Relaxed crystal structures

Ho4PtSi3 (Pmm2), relaxed in r2SCAN:
{"group": "Pmm2", "cell": {"a": 3.903, "b": 4.161, "c": 10.613}, "sites": [["Ho", "1a", 0, 0, 0], ["Ho", "1b", 0, 0.5, 0.4979], ["Ho", "1c", 0.5, 0, 0.7155], ["Ho", "1d", 0.5, 0.5, 0.2199], ["Pt", "1a", 0, 0, 0.2763], ["Si", "1b", 0, 0.5, 0.7823], ["Si", "1c", 0.5, 0, 0.4368], ["Si", "1d", 0.5, 0.5, 0.927]]}

HoPtSi (Pnma), relaxed in r2SCAN:
{"group": "Pnma", "cell": {"a": 6.95, "b": 4.26, "c": 7.417}, "sites": [["Ho", "4c", 0.0036, 0.25, 0.2017], ["Pt", "4c", 0.2998, 0.25, 0.9158], ["Si", "4c", 0.1872, 0.25, 0.5885]]}

Ho4PtCd (F-43m), relaxed in r2SCAN:
{"group": "F-43m", "cell": {"a": 13.539}, "sites": [["Ho", "16e", 0.1024, 0.1024, 0.1024], ["Ho", "24f", 0.3141, 0, 0], ["Ho", "24g", 0.56, 0.25, 0.25], ["Pt", "16e", 0.8934, 0.8934, 0.8934], ["Cd", "16e", 0.3315, 0.3315, 0.3315]]}
